Relaxed point defects in ScMg2 (P-3m1)

Each is one defect in a periodic cell, named by the atoms that it adds and removes. Nearby atoms may have rearranged, and its site needn't be the most stable one. Unless it was free, the lattice is the bulk crystal's, which may come from another functional.

One interstitial H atom (HMg12Sc6, net moment 2 μB), relaxed in r2SCAN with the lattice free:
19
Lattice="0 0.0001 15.5731 4.885 2.8204 15.5731 -4.885 2.8204 15.5731" pbc="T T T"
Mg 0 1.869 11.636
Sc -0.006 1.872 16.855
Mg -0.001 1.87 22.077
Mg -3.258 3.75 24.637
Mg -0.001 3.75 24.635
Mg 3.256 3.75 24.635
Mg -1.63 4.69 27.209
Mg 1.627 4.691 27.209
Sc -0.001 3.75 29.849
Sc 3.256 3.75 29.849
Sc -3.258 3.75 29.868
H -3.258 3.75 31.887
Sc -1.624 4.693 32.428
Sc 1.627 4.684 32.428
Mg -3.258 3.75 35.1
Mg -0.001 3.75 35.07
Mg 3.256 3.75 35.07
Mg -1.629 4.69 37.65
Mg 1.627 4.69 37.65
